Relaxed structures from a DFT study of these cases:
- the reaction O-H* + Hf(MeCp)2Me(OMe) → O-Hf(MeCp)2Me* + MeOH (Hf(MeCp)2Me(OMe) = methoxo(methyl)bis(methylcyclopentadienyl)hafnium) at a full inhibitor layer of (dimethylamino)trimethylsilane (bound by SiMe3(NMe2) + H* → SiC3H9* + C2H7N; 2.8 per nm²), less one molecule per cell, on amorphous SiO2 with 4.1 OH per nm²
- methoxo(methyl)bis(methylcyclopentadienyl)hafnium adsorbed on a full inhibitor layer of (dimethylamino)trimethylsilane (bound by SiMe3(NMe2) + H* → SiC3H9* + C2H7N; 2.8 per nm²), less one molecule per cell, on amorphous SiO2 with 4.1 OH per nm²
- the reaction O-H* + Hf(MeCp)2Me(OMe) → O-Hf(MeCp)2(OMe)* + CH4 (Hf(MeCp)2Me(OMe) = methoxo(methyl)bis(methylcyclopentadienyl)hafnium) at a full inhibitor layer of (dimethylamino)trimethylsilane (bound by SiMe3(NMe2) + H* → SiC3H9* + C2H7N; 2.8 per nm²), less one molecule per cell, on amorphous SiO2 with 4.1 OH per nm²
- the reaction O-[C3H9Si]* + Hf(MeCp)2Me(OMe) → O-Hf(MeCp)2(OMe)* + [C3H9Si]Me (Hf(MeCp)2Me(OMe) = methoxo(methyl)bis(methylcyclopentadienyl)hafnium) at a full inhibitor layer of (dimethylamino)trimethylsilane (bound by SiMe3(NMe2) + H* → SiC3H9* + C2H7N; 2.8 per nm²), less one molecule per cell, on amorphous SiO2 with 4.1 OH per nm²
- the reaction O-[C3H9Si]* + Hf(MeCp)2Me(OMe) → O-Hf(MeCp)2(OMe)* + [C3H9Si]Me (Hf(MeCp)2Me(OMe) = methoxo(methyl)bis(methylcyclopentadienyl)hafnium) at a full inhibitor layer of (dimethylamino)trimethylsilane (bound by SiMe3(NMe2) + H* → SiC3H9* + C2H7N; 2.8 per nm²) on amorphous SiO2 with 4.1 OH per nm²
- the reaction O-H* + Hf(MeCp)2Me(OMe) → O-Hf(MeCp)2Me* + MeOH (Hf(MeCp)2Me(OMe) = methoxo(methyl)bis(methylcyclopentadienyl)hafnium) at a full inhibitor layer of (dimethylamino)trimethylsilane (bound by SiMe3(NMe2) + H* → SiC3H9* + C2H7N; 2.8 per nm²) on amorphous SiO2 with 4.1 OH per nm²
- methoxo(methyl)bis(methylcyclopentadienyl)hafnium adsorbed on a full inhibitor layer of (dimethylamino)trimethylsilane (bound by SiMe3(NMe2) + H* → SiC3H9* + C2H7N; 2.8 per nm²) on amorphous SiO2 with 4.1 OH per nm²
- the reaction O-H* + Hf(MeCp)2Me(OMe) → O-Hf(MeCp)2(OMe)* + CH4 (Hf(MeCp)2Me(OMe) = methoxo(methyl)bis(methylcyclopentadienyl)hafnium) at a full inhibitor layer of (dimethylamino)trimethylsilane (bound by SiMe3(NMe2) + H* → SiC3H9* + C2H7N; 2.8 per nm²) on amorphous SiO2 with 4.1 OH per nm²

They can include metastable forms and reference structures, such as a clean host or a free molecule. Learned potentials proposed many of the starting structures, and made any amorphous part.

A slab (C26H64HfO61Si33), relaxed in r2SCAN+rVV10 with the first 34 atoms held:
185
Lattice="12.0481 0 0 -0.1842 12.0409 0 0 0 30" pbc="T T F"
H 6.495 8.504 6
H 1.397 2.37 6.221
H 5.891 4.253 6.189
H 11.44 11.547 6.236
O 0.269 11.591 6.618
O 0.771 2.226 6.933
O 8.161 3.645 7.092
H 10.633 4.226 7.212
Si 6.606 3.958 7.436
Si 6.571 8.685 7.449
Si 0.771 0.764 7.654
O 7.192 10.182 7.744
H 2.94 4.14 7.884
Si 9.444 3.98 8.027
O 5.941 2.668 8.148
O 7.549 7.546 8.092
O 5.076 8.57 8.086
O 2.237 0.405 8.21
O 6.488 5.182 8.481
O 9.145 0.083 8.704
O 11.695 0.874 8.784
O 9.067 5.368 8.81
O 3.884 10.753 8.875
O 9.703 2.679 8.951
Si 7.654 6.183 8.968
Si 7.948 10.878 9.001
Si 3.326 0.06 9.346
Si 10.2 1.178 9.301
Si 4.285 9.267 9.312
O 8.806 9.659 9.647
O 2.968 8.441 9.835
O 6.863 11.426 10.101
O 5.329 9.28 10.562
O 2.308 11.819 10.685
Si 3.01 4.3 9.328
O 3.027 5.896 9.453
O 4.471 1.162 9.662
Si 5.357 2.517 9.658
O 4.372 3.742 9.991
O 1.794 3.607 10.147
O 7.295 6.456 10.515
Si 2.855 7.018 10.571
O 6.545 2.643 10.76
O 10.332 1.097 10.909
Si 9.205 9.489 11.217
O 1.412 6.769 11.271
O 10.677 10.039 11.523
O 11.746 3.253 11.571
O 4.141 7.032 11.577
Si 1.313 3.315 11.67
O 9.013 7.969 11.704
Si 7.105 11.483 11.718
O 9.048 3.18 11.758
Si 10.453 2.36 11.933
Si 7.68 7.079 11.942
Si 4.978 8.397 11.914
Si 7.6 2.47 11.972
Si 1.994 0.291 12.126
O 7.889 0.884 12.079
O 8.189 10.372 12.098
O 1.991 1.925 12.204
O 0.299 11.86 12.37
O 6.418 7.965 12.525
O 1.73 4.57 12.642
Si 1.183 6.109 12.745
Si 11.385 10.659 12.839
O 5.89 11.229 12.763
O 4.005 9.24 12.884
O 7.991 5.957 13.045
O 2.73 11.59 13.236
O 10.689 1.861 13.443
O 7.064 2.891 13.444
O 11.728 6.088 13.352
O 0.224 9.419 13.39
O 1.938 7.205 13.693
Si 3.351 10.271 13.947
O 10.336 11.322 13.907
Si 1.136 8.479 14.35
Si 5.901 11.35 14.404
Si 10.197 0.775 14.536
Si 8.332 6.161 14.629
H 1.456 1.325 14.66
O 9.717 7.006 14.74
O 6.057 0.872 14.784
O 8.644 1.156 14.836
Si 7.241 1.965 14.78
H 4.125 3.447 14.813
H 6.66 7.617 14.764
H 5.054 4.95 14.895
Si 11.247 6.518 14.868
O 2.292 9.474 14.883
O 4.501 10.759 14.951
O 7.101 10.567 15.12
O 7.108 6.976 15.327
O 8.638 4.8 15.4
O 0.1 7.796 15.385
C 4.506 4.216 15.491
C 1.688 1.4 15.722
H 7.955 4.184 15.723
H 2.665 0.94 15.882
O 10.959 0.915 15.939
H 1.778 2.466 15.943
H 3.643 4.725 15.932
O 11.467 5.311 15.892
O 6.985 2.897 16.078
H 0.014 10.263 16.06
H 9.84 10.104 16.272
H 9.095 8.518 16.375
Si 0.338 0.617 16.739
Si 7.458 10.331 16.745
Si 5.584 3.488 16.819
C 9.105 9.51 16.817
C 0.336 10.818 16.939
H 6.004 8.344 17.008
H 4.57 1.239 17.092
H 1.369 10.538 17.151
H 8.587 0.527 17.332
H 10.262 2.912 17.307
H 5.13 9.836 17.391
H 1.535 4.01 17.548
Si 11.371 5.14 17.546
H 6.585 5.648 17.542
C 6.087 9.319 17.489
H 6.841 0.502 17.607
C 4.716 2.117 17.725
C 7.569 11.949 17.668
H 9.152 4.179 17.819
H 2.885 8.881 17.757
H 11.762 10.476 17.77
H 1.667 5.729 17.938
H 9.442 9.423 17.853
H 3.728 2.46 18.048
C 10.16 3.786 17.951
C 6.186 4.757 18.033
H 11.293 7.59 17.97
C 1.072 4.827 18.105
H 9.678 6.869 18.062
C 10.732 6.717 18.307
C 0.292 1.317 18.456
H 0.246 2.401 18.492
H 3.147 11.235 18.517
H 5.259 1.806 18.62
H 4.63 7.073 18.642
C 2.763 8.271 18.639
H 6.265 9.156 18.555
H 6.958 4.335 18.68
H 5.354 5.059 18.672
H 7.737 11.719 18.726
H 11.493 0.921 19.023
H 1.209 1.008 18.967
H 10.264 3.462 18.99
C 3.672 7.287 19.092
H 1.133 4.59 19.17
H 10.816 6.664 19.396
C 1.66 8.278 19.526
H 0.791 8.913 19.453
C 3.322 11.275 19.582
H 5.541 11.378 19.703
H 6.551 7.114 20.076
C 4.587 11.377 20.208
C 3.147 6.683 20.258
H 3.598 4.608 20.539
C 1.902 7.308 20.522
H 1.27 11.189 20.454
H 7.521 8.492 20.629
C 2.337 11.262 20.599
Hf 3.65 9.113 20.815
C 6.658 7.859 20.876
C 3.756 5.568 21.042
O 5.509 8.624 21.026
H 4.833 5.697 21.167
H 1.257 7.079 21.357
C 4.397 11.421 21.609
H 6.886 7.328 21.808
C 3.002 11.345 21.842
H 3.308 5.495 22.033
H 6.278 10.81 22.437
C 5.47 11.515 22.643
H 6.083 0.479 22.671
H 2.532 11.339 22.813
C 3.068 8.603 22.934
H 3.252 7.543 23.135
H 2.022 8.803 23.191
H 3.685 9.174 23.636
H 5.077 11.294 23.636

A slab (C26H64HfO61Si33), relaxed in r2SCAN+rVV10 with the first 34 atoms held:
185
Lattice="12.0481 0 0 -0.1842 12.0409 0 0 0 30" pbc="T T F"
H 6.495 8.504 6
H 1.397 2.37 6.221
H 5.891 4.253 6.189
H 11.44 11.547 6.236
O 0.269 11.591 6.618
O 0.771 2.226 6.933
O 8.161 3.645 7.092
H 10.633 4.226 7.212
Si 6.606 3.958 7.436
Si 6.571 8.685 7.449
Si 0.771 0.764 7.654
O 7.192 10.182 7.744
H 2.94 4.14 7.884
Si 9.444 3.98 8.027
O 5.941 2.668 8.148
O 7.549 7.546 8.092
O 5.076 8.57 8.086
O 2.237 0.405 8.21
O 6.488 5.182 8.481
O 9.145 0.083 8.704
O 11.695 0.874 8.784
O 9.067 5.368 8.81
O 3.884 10.753 8.875
O 9.703 2.679 8.951
Si 7.654 6.183 8.968
Si 7.948 10.878 9.001
Si 3.326 0.06 9.346
Si 10.2 1.178 9.301
Si 4.285 9.267 9.312
O 8.806 9.659 9.647
O 2.968 8.441 9.835
O 6.863 11.426 10.101
O 5.329 9.28 10.562
O 2.308 11.819 10.685
Si 3.008 4.301 9.329
O 3.017 5.897 9.456
O 4.47 1.163 9.662
Si 5.356 2.518 9.659
O 4.374 3.745 9.988
O 1.796 3.606 10.153
O 7.299 6.457 10.516
Si 2.852 7.02 10.574
O 6.538 2.641 10.769
O 10.33 1.097 10.908
Si 9.216 9.488 11.212
O 1.409 6.78 11.279
O 10.686 10.048 11.505
O 11.741 3.259 11.562
O 4.143 7.028 11.574
Si 1.308 3.321 11.675
O 9.023 7.969 11.703
Si 7.113 11.472 11.718
O 9.04 3.179 11.758
Si 10.45 2.364 11.928
Si 7.689 7.078 11.943
Si 4.978 8.394 11.913
Si 7.597 2.462 11.978
Si 1.997 0.302 12.123
O 7.888 0.877 12.079
O 8.207 10.372 12.096
O 1.991 1.935 12.216
O 0.303 11.871 12.365
O 6.42 7.96 12.523
O 1.714 4.579 12.648
Si 1.171 6.12 12.751
Si 11.391 10.666 12.824
O 5.916 11.191 12.776
O 3.995 9.23 12.882
O 8.01 5.955 13.042
O 2.742 11.595 13.221
O 10.69 1.868 13.435
O 11.713 6.104 13.355
O 0.228 9.421 13.361
O 7.07 2.862 13.459
O 1.928 7.211 13.706
Si 3.348 10.272 13.94
O 10.351 11.322 13.904
Si 1.125 8.496 14.345
Si 5.926 11.294 14.418
Si 10.227 0.777 14.533
Si 8.319 6.152 14.636
H 4.856 4.571 14.727
H 6.624 7.583 14.711
O 6.108 0.814 14.807
O 8.671 1.13 14.845
Si 7.268 1.93 14.79
H 4.136 2.957 14.78
O 9.702 6.999 14.775
Si 11.241 6.534 14.875
O 2.272 9.499 14.885
O 4.502 10.746 14.939
H 1.907 0.393 15.14
O 7.083 10.458 15.163
O 7.058 6.948 15.292
C 4.396 3.829 15.386
O 8.624 4.796 15.419
O 0.081 7.824 15.377
H 7.946 4.176 15.743
H 3.464 4.255 15.767
O 11.012 0.956 15.915
O 11.523 5.343 15.905
H 1.895 1.932 15.984
H 11.471 10.161 16.041
C 1.797 0.853 16.122
O 7 2.862 16.088
H 9.49 9.109 16.411
H 2.63 0.505 16.737
Si 5.541 3.374 16.779
Si 7.285 10.193 16.814
Si 0.178 0.37 16.89
C 11.869 10.565 16.971
H 8.324 7.977 17.092
H 5.531 8.481 17.065
C 8.674 9.008 17.127
H 4.761 1.075 17.246
H 0.784 10.093 17.163
H 6.307 5.683 17.252
H 4.834 10.093 17.252
H 8.841 0.15 17.387
H 1.522 3.596 17.367
H 7.126 0.542 17.477
H 10.242 3.11 17.494
C 5.702 9.477 17.484
Si 11.637 5.159 17.552
H 2.041 5.271 17.581
C 7.676 11.802 17.672
C 4.861 1.996 17.825
C 5.987 4.823 17.845
H 11.192 10.264 17.772
C 1.308 4.523 17.9
H 9.318 4.532 17.97
C 10.274 4.021 18.096
H 10.505 7.295 18.133
H 0.205 7.5 18.124
H 9.075 9.205 18.125
H 3.869 2.261 18.2
H 2.711 9.375 18.295
H 5.128 5.125 18.449
C 11.449 6.813 18.395
H 6.793 4.557 18.535
C 0.005 1.064 18.604
H 5.772 9.379 18.57
H 5.5 1.797 18.688
H 0.192 2.135 18.665
H 4.069 7.355 18.8
H 7.687 11.624 18.752
H 11.058 0.869 19.013
H 1.467 4.344 18.967
H 10.377 3.739 19.147
H 4.252 11.417 19.104
H 0.733 0.555 19.245
C 2.546 9.984 19.172
H 6.731 7.134 19.277
H 11.457 6.678 19.481
C 3.348 11.074 19.585
C 4.036 7.234 19.872
H 0.706 9.106 20.074
C 1.493 9.843 20.108
H 1.873 6.861 20.273
C 6.591 7.43 20.316
H 6.93 8.463 20.414
C 2.879 6.961 20.651
C 5.164 7.255 20.731
C 2.81 11.607 20.779
H 7.245 6.813 20.935
H 3.222 1.673 21.096
C 1.666 10.834 21.101
Hf 3.64 9.25 21.297
C 3.537 0.726 21.545
H 4.628 0.707 21.555
O 5.322 10.16 21.659
H 7.35 10.473 21.776
C 3.282 6.858 21.996
C 4.686 7.053 22.046
H 1.036 10.982 21.965
C 6.511 10.112 22.384
H 3.188 0.718 22.578
H 6.751 9.096 22.726
H 2.643 6.678 22.844
H 5.291 7.044 22.941
H 6.438 10.754 23.268
C 2.888 9.442 23.413
H 1.879 9.056 23.588
H 2.886 10.495 23.714
H 3.558 8.909 24.097

A slab (C26H64HfO61Si33), relaxed in r2SCAN+rVV10 with the first 34 atoms held:
185
Lattice="12.0481 0 0 -0.1842 12.0409 0 0 0 30" pbc="T T F"
H 6.495 8.504 6
H 1.397 2.37 6.221
H 5.891 4.253 6.189
H 11.44 11.547 6.236
O 0.269 11.591 6.618
O 0.771 2.226 6.933
O 8.161 3.645 7.092
H 10.633 4.226 7.212
Si 6.606 3.958 7.436
Si 6.571 8.685 7.449
Si 0.771 0.764 7.654
O 7.192 10.182 7.744
H 2.94 4.14 7.884
Si 9.444 3.98 8.027
O 5.941 2.668 8.148
O 7.549 7.546 8.092
O 5.076 8.57 8.086
O 2.237 0.405 8.21
O 6.488 5.182 8.481
O 9.145 0.083 8.704
O 11.695 0.874 8.784
O 9.067 5.368 8.81
O 3.884 10.753 8.875
O 9.703 2.679 8.951
Si 7.654 6.183 8.968
Si 7.948 10.878 9.001
Si 3.326 0.06 9.346
Si 10.2 1.178 9.301
Si 4.285 9.267 9.312
O 8.806 9.659 9.647
O 2.968 8.441 9.835
O 6.863 11.426 10.101
O 5.329 9.28 10.562
O 2.308 11.819 10.685
Si 3.008 4.297 9.329
O 3.015 5.894 9.457
O 4.471 1.163 9.663
Si 5.358 2.518 9.659
O 4.374 3.744 9.992
O 1.795 3.596 10.149
O 7.293 6.462 10.513
Si 2.853 7.019 10.573
O 6.548 2.644 10.759
O 10.334 1.097 10.91
Si 9.208 9.489 11.216
O 1.412 6.775 11.28
O 10.681 10.038 11.515
O 11.748 3.251 11.579
O 4.144 7.028 11.573
Si 1.316 3.31 11.675
O 9.018 7.968 11.705
Si 7.106 11.48 11.718
O 9.049 3.177 11.772
Si 10.455 2.356 11.939
Si 7.682 7.08 11.94
Si 4.979 8.394 11.912
Si 7.599 2.467 11.975
Si 1.998 0.291 12.129
O 7.891 0.882 12.075
O 8.191 10.37 12.097
O 1.994 1.923 12.214
O 0.305 11.854 12.373
O 6.417 7.96 12.527
O 1.736 4.569 12.641
Si 1.189 6.107 12.751
Si 11.391 10.65 12.834
O 5.893 11.228 12.765
O 4 9.236 12.877
O 7.999 5.95 13.032
O 2.739 11.591 13.238
O 10.697 1.849 13.445
O 7.049 2.877 13.444
O 11.736 6.079 13.362
O 0.23 9.409 13.379
O 1.945 7.2 13.701
Si 3.357 10.265 13.947
O 10.339 11.306 13.903
Si 1.139 8.476 14.349
Si 5.909 11.338 14.408
Si 10.196 0.758 14.529
Si 8.346 6.122 14.617
O 9.72 6.983 14.745
O 6.056 0.859 14.801
O 8.641 1.14 14.817
Si 7.24 1.952 14.78
H 6.646 7.541 14.786
H 4.12 3.358 14.92
Si 11.255 6.512 14.878
O 2.293 9.472 14.883
H 1.917 0.951 14.969
H 4.98 4.905 14.973
O 4.511 10.741 14.951
O 7.115 10.555 15.114
O 8.675 4.744 15.349
O 7.111 6.903 15.338
O 0.098 7.803 15.385
H 1.381 2.491 15.642
C 4.485 4.146 15.585
H 7.997 4.144 15.71
O 10.943 0.893 15.94
C 1.665 1.465 15.898
O 11.494 5.314 15.908
O 7.012 2.883 16.084
H 3.613 4.613 16.054
H 0.013 10.29 16.055
H 9.839 9.956 16.188
H 2.574 1.506 16.5
H 9.039 8.416 16.456
Si 7.479 10.308 16.735
Si 0.284 0.614 16.806
C 9.104 9.441 16.809
Si 5.64 3.472 16.875
H 5.983 8.352 16.994
C 0.336 10.815 16.952
H 1.38 10.553 17.132
H 8.676 0.472 17.328
H 4.669 1.213 17.271
H 10.232 2.92 17.315
H 5.139 9.857 17.389
H 6.636 5.665 17.518
C 6.088 9.323 17.481
H 6.929 0.508 17.579
H 1.514 3.895 17.572
Si 11.398 5.123 17.56
C 7.634 11.924 17.657
H 9.15 4.227 17.779
H 2.871 8.884 17.788
H 9.477 9.429 17.836
H 11.787 10.422 17.779
C 4.855 2.109 17.868
C 10.141 3.805 17.946
C 6.268 4.776 18.037
H 1.721 5.611 17.954
H 11.378 7.571 17.997
C 1.085 4.736 18.121
H 9.752 6.881 18.127
H 3.894 2.452 18.265
C 10.809 6.707 18.345
C 0.114 1.25 18.543
H 6.265 9.149 18.545
H 0.142 2.332 18.63
H 4.624 7.05 18.6
H 3.006 11.238 18.603
H 5.471 1.827 18.724
H 7.068 4.377 18.667
H 5.453 5.077 18.7
C 2.77 8.265 18.667
H 7.78 11.694 18.718
H 11.235 0.894 19.001
H 10.203 3.492 18.992
H 0.949 0.851 19.127
C 3.684 7.269 19.083
H 1.127 4.505 19.189
H 10.92 6.648 19.432
H 0.827 8.914 19.544
C 1.691 8.27 19.584
C 3.273 11.269 19.648
H 5.496 11.372 19.579
H 6.578 7.084 19.999
C 4.588 11.363 20.164
C 3.188 6.658 20.258
H 3.573 4.571 20.545
H 7.58 8.445 20.538
C 1.954 7.287 20.564
H 1.305 11.165 20.696
C 2.38 11.244 20.746
C 6.713 7.823 20.801
Hf 3.714 9.092 20.824
C 3.811 5.531 21.016
O 5.58 8.606 20.979
H 4.898 5.618 21.054
H 1.333 7.054 21.416
C 4.521 11.393 21.576
H 6.954 7.285 21.726
C 3.152 11.313 21.929
H 3.439 5.492 22.04
H 6.567 11.023 22.078
C 5.681 11.489 22.51
H 6.105 0.493 22.731
H 2.766 11.299 22.937
C 3.197 8.556 22.951
H 3.375 7.492 23.135
H 2.161 8.764 23.238
H 5.47 10.992 23.458
H 3.839 9.112 23.642

A slab (C12H44O60Si33), relaxed in r2SCAN+rVV10 with the first 34 atoms held:
149
Lattice="12.0481 0 0 -0.1842 12.0409 0 0 0 27.5" pbc="T T F"
H 6.495 8.504 6
H 1.397 2.37 6.221
H 5.891 4.253 6.189
H 11.44 11.547 6.235
O 0.269 11.591 6.618
O 0.771 2.226 6.933
O 8.161 3.645 7.092
H 10.633 4.226 7.212
Si 6.606 3.958 7.436
Si 6.571 8.685 7.449
Si 0.771 0.764 7.654
O 7.192 10.182 7.743
H 2.94 4.14 7.884
Si 9.444 3.98 8.027
O 5.941 2.668 8.148
O 7.549 7.546 8.092
O 5.076 8.57 8.086
O 2.237 0.405 8.21
O 6.488 5.182 8.481
O 9.145 0.083 8.704
O 11.695 0.874 8.784
O 9.067 5.368 8.81
O 3.884 10.753 8.875
O 9.703 2.679 8.951
Si 7.654 6.183 8.968
Si 7.948 10.878 9
Si 3.326 0.06 9.347
Si 10.2 1.178 9.301
Si 4.285 9.267 9.312
O 8.806 9.659 9.647
O 2.968 8.441 9.835
O 6.863 11.426 10.101
O 5.329 9.28 10.562
O 2.308 11.819 10.685
Si 3.011 4.298 9.328
O 3.031 5.894 9.453
O 4.472 1.161 9.663
Si 5.358 2.516 9.658
O 4.373 3.739 9.993
O 1.795 3.605 10.149
O 7.298 6.453 10.516
Si 2.856 7.017 10.569
O 6.547 2.64 10.759
O 10.333 1.097 10.91
Si 9.206 9.49 11.217
O 1.41 6.768 11.265
O 10.675 10.047 11.52
O 11.748 3.25 11.578
O 4.141 7.031 11.576
Si 1.315 3.313 11.672
O 9.017 7.969 11.704
Si 7.105 11.482 11.719
O 9.049 3.179 11.76
Si 10.453 2.358 11.937
Si 7.683 7.079 11.942
Si 4.979 8.396 11.913
Si 7.601 2.468 11.972
Si 1.995 0.292 12.126
O 7.892 0.882 12.081
O 8.188 10.369 12.098
O 1.994 1.925 12.207
O 0.301 11.86 12.378
O 6.42 7.966 12.521
O 1.732 4.57 12.641
Si 1.183 6.109 12.739
Si 11.38 10.662 12.84
O 5.894 11.228 12.767
O 4.008 9.241 12.882
O 7.996 5.962 13.05
O 2.736 11.593 13.233
O 11.729 6.085 13.349
O 10.683 1.86 13.448
O 7.063 2.891 13.441
O 0.209 9.415 13.39
O 1.937 7.207 13.685
Si 3.353 10.272 13.944
O 10.329 11.324 13.909
Si 1.134 8.481 14.344
Si 5.9 11.346 14.41
Si 10.189 0.774 14.541
Si 8.327 6.186 14.635
H 1.526 1.168 14.703
H 4.079 3.173 14.727
H 4.923 4.726 14.679
O 9.725 7.009 14.745
H 6.698 7.697 14.749
O 6.059 0.87 14.789
O 8.639 1.166 14.848
Si 7.235 1.971 14.783
Si 11.252 6.517 14.866
O 2.287 9.477 14.873
O 4.498 10.761 14.952
O 7.088 10.554 15.138
C 4.407 4.02 15.336
O 7.114 7.034 15.31
O 8.607 4.836 15.436
O 0.11 7.789 15.385
H 7.92 4.214 15.737
H 3.511 4.519 15.716
C 1.665 1.374 15.764
O 10.946 0.906 15.949
H 1.633 2.461 15.872
O 11.477 5.308 15.888
H 2.663 1.031 16.039
H -0.04 10.235 16.05
O 6.955 2.915 16.07
H 9.782 10.028 16.301
H 9.008 8.461 16.462
Si 5.506 3.485 16.738
Si 0.313 0.573 16.757
Si 7.408 10.319 16.772
C 9.04 9.467 16.871
C 0.304 10.772 16.931
H 5.861 8.387 17.014
H 1.339 10.485 17.122
H 4.62 1.206 17.178
H 10.308 2.915 17.329
H 6.449 5.718 17.271
H 8.616 0.469 17.383
H 6.859 0.551 17.526
H 1.575 3.961 17.534
Si 11.422 5.137 17.541
C 6.01 9.342 17.521
H 5.071 9.899 17.485
C 4.722 2.132 17.748
C 7.542 11.948 17.671
H 9.202 4.182 17.847
C 5.989 4.903 17.834
H 1.742 5.689 17.845
H 11.743 10.423 17.768
H 9.383 9.411 17.907
C 10.213 3.792 17.972
H 11.438 7.582 18.025
H 3.721 2.444 18.061
C 1.136 4.806 18.067
H 9.8 6.922 18.088
H 5.102 5.305 18.331
C 10.845 6.72 18.335
C 0.253 1.238 18.494
H 5.3 1.918 18.65
H 0.344 2.318 18.568
H 6.686 4.577 18.611
H 6.233 9.128 18.57
H 7.612 11.738 18.743
H 1.086 0.793 19.047
H 11.378 0.937 18.996
H 10.328 3.471 19.01
H 1.216 4.608 19.139
H 10.913 6.633 19.424

A slab (C26H64HfO61Si33), relaxed in r2SCAN+rVV10 with the first 34 atoms held:
185
Lattice="12.0481 0 0 -0.1842 12.0409 0 0 0 30" pbc="T T F"
H 6.495 8.504 6
H 1.397 2.37 6.221
H 5.891 4.253 6.189
H 11.44 11.547 6.236
O 0.269 11.591 6.618
O 0.771 2.226 6.933
O 8.161 3.645 7.092
H 10.633 4.226 7.212
Si 6.606 3.958 7.436
Si 6.571 8.685 7.449
Si 0.771 0.764 7.654
O 7.192 10.182 7.744
H 2.94 4.14 7.884
Si 9.444 3.98 8.027
O 5.941 2.668 8.148
O 7.549 7.546 8.092
O 5.076 8.57 8.086
O 2.237 0.405 8.21
O 6.488 5.182 8.481
O 9.145 0.083 8.704
O 11.695 0.874 8.784
O 9.067 5.368 8.81
O 3.884 10.753 8.875
O 9.703 2.679 8.951
Si 7.654 6.183 8.968
Si 7.948 10.878 9.001
Si 3.326 0.06 9.346
Si 10.2 1.178 9.301
Si 4.285 9.267 9.312
O 8.806 9.659 9.647
O 2.968 8.441 9.835
O 6.863 11.426 10.101
O 5.329 9.28 10.562
O 2.308 11.819 10.685
Si 3.033 4.309 9.32
O 3.057 5.902 9.467
Si 5.349 2.503 9.634
O 4.464 1.16 9.655
O 4.381 3.732 10.006
O 1.79 3.615 10.092
O 6.619 2.584 10.619
O 7.426 6.382 10.603
Si 2.837 7.027 10.574
O 10.391 1.147 10.909
O 1.372 6.765 11.244
Si 9.126 9.489 11.247
O 10.57 10.122 11.546
Si 1.349 3.362 11.629
O 11.775 3.353 11.574
O 4.09 7.06 11.616
O 9.078 3.241 11.67
Si 7.079 11.539 11.697
Si 7.655 2.464 11.831
O 9.015 7.977 11.794
Si 10.488 2.438 11.891
Si 4.982 8.402 11.927
O 8.01 0.894 12.021
Si 1.955 0.329 12.093
Si 7.714 7.035 12.093
O 8.044 10.328 12.099
O 1.974 1.957 12.151
O 0.241 11.951 12.31
O 6.397 7.909 12.519
O 1.862 4.614 12.563
O 5.74 11.515 12.6
Si 1.251 6.127 12.744
Si 11.3 10.791 12.818
O 4.062 9.306 12.905
O 6.976 2.953 13.192
O 2.66 11.627 13.214
H 4.342 2.857 13.266
O 8.025 6.142 13.429
O 0.147 9.573 13.413
O 10.637 2.051 13.454
O 11.921 5.893 13.564
O 1.919 7.357 13.598
O 10.247 11.523 13.834
H 5.59 5.411 13.859
Si 3.352 10.345 13.925
H 2.957 3.321 14.241
H 9.625 3.783 14.222
Si 5.819 11.582 14.245
C 3.927 2.821 14.274
Si 1.102 8.608 14.294
H 8.939 8.781 14.38
Si 10.095 0.94 14.521
H 4.018 5.863 14.496
H 3.762 1.786 14.555
Si 7.18 2.218 14.631
O 6.06 1.052 14.727
O 7.104 10.787 14.711
O 8.559 1.38 14.827
O 8.899 4.045 14.801
C 5.007 5.498 14.781
Si 8.592 5.657 14.921
O 2.278 9.563 14.856
O 4.478 10.953 14.89
Si 11.601 6.374 15.112
H 1.706 0.776 15.152
O 10.021 6.37 15.161
O 0.117 7.893 15.347
H 5.722 8.356 15.257
H 5.488 6.238 15.413
C 9.073 9.114 15.412
H 9.823 9.901 15.399
Si 4.925 3.789 15.492
O 6.531 3.266 15.69
O 10.823 1.027 15.937
H 1.512 2.286 16.035
H 9.454 8.299 15.999
Si 7.497 9.844 16.007
H 11.868 10.28 16.003
C 1.567 1.201 16.149
C 6.066 8.678 16.243
O 0.238 5.494 16.278
O 7.792 5.878 16.304
H 2.642 7.495 16.319
H 3.441 5.953 16.58
H 2.46 0.96 16.729
H 5.225 9.166 16.742
H 6.335 7.782 16.794
Si 0.018 0.536 16.918
H 7.474 3.642 16.895
C 2.77 6.677 17.029
C -0.132 10.727 16.993
C 4.148 3.491 17.15
H 3.079 3.68 17.093
H 8.54 11.675 17.282
H 4.27 2.428 17.379
H 0.796 10.389 17.462
C 7.691 11.008 17.458
H 6.792 11.626 17.544
Si 1.142 5.998 17.613
H 11.08 10.324 17.57
H 9.977 7.702 17.725
O 7.886 3.655 17.799
H 3.264 7.108 17.903
H 0.206 8.277 17.932
H 4.542 4.068 17.98
H 8.443 8.513 17.988
H 8.165 1.628 18.117
H 6.471 2.178 18.118
H 4.981 6.095 18.081
H 1.384 3.586 18.246
C 7.488 2.426 18.424
Hf 7.967 5.828 18.383
C 9.104 7.738 18.378
H 7.85 10.509 18.415
C 11.773 1.177 18.629
H 10.399 5.236 18.573
C 0.412 7.414 18.562
H 11.669 2.259 18.681
C 1.305 4.543 18.761
C 5.636 6.146 18.933
H 10.868 0.731 19.053
H 11.566 7.159 19.117
H 6.106 8.322 19.053
H 0.558 0.894 19.279
H 9.693 2.806 19.343
H 1.174 7.709 19.293
H 0.441 4.493 19.43
H 2.197 4.658 19.383
C 6.233 7.324 19.445
H 9.445 8.095 19.35
H 7.539 2.549 19.502
C 9.86 5.04 19.511
H 5.8 4.03 19.622
C 6.077 5.066 19.737
C 9.803 3.665 19.979
C 7.027 6.982 20.561
C 6.955 5.579 20.718
C 10.196 5.811 20.702
H 10.364 6.875 20.737
H 8.1 8.806 20.933
C 9.974 3.626 21.34
H 7.503 5.003 21.449
C 7.702 7.947 21.474
H 9.799 1.509 21.619
C 10.216 4.971 21.783
H 8.511 7.472 22.024
C 9.944 2.415 22.211
H 6.977 8.326 22.2
H 10.879 2.303 22.768
H 10.37 5.267 22.814
H 9.141 2.462 22.952
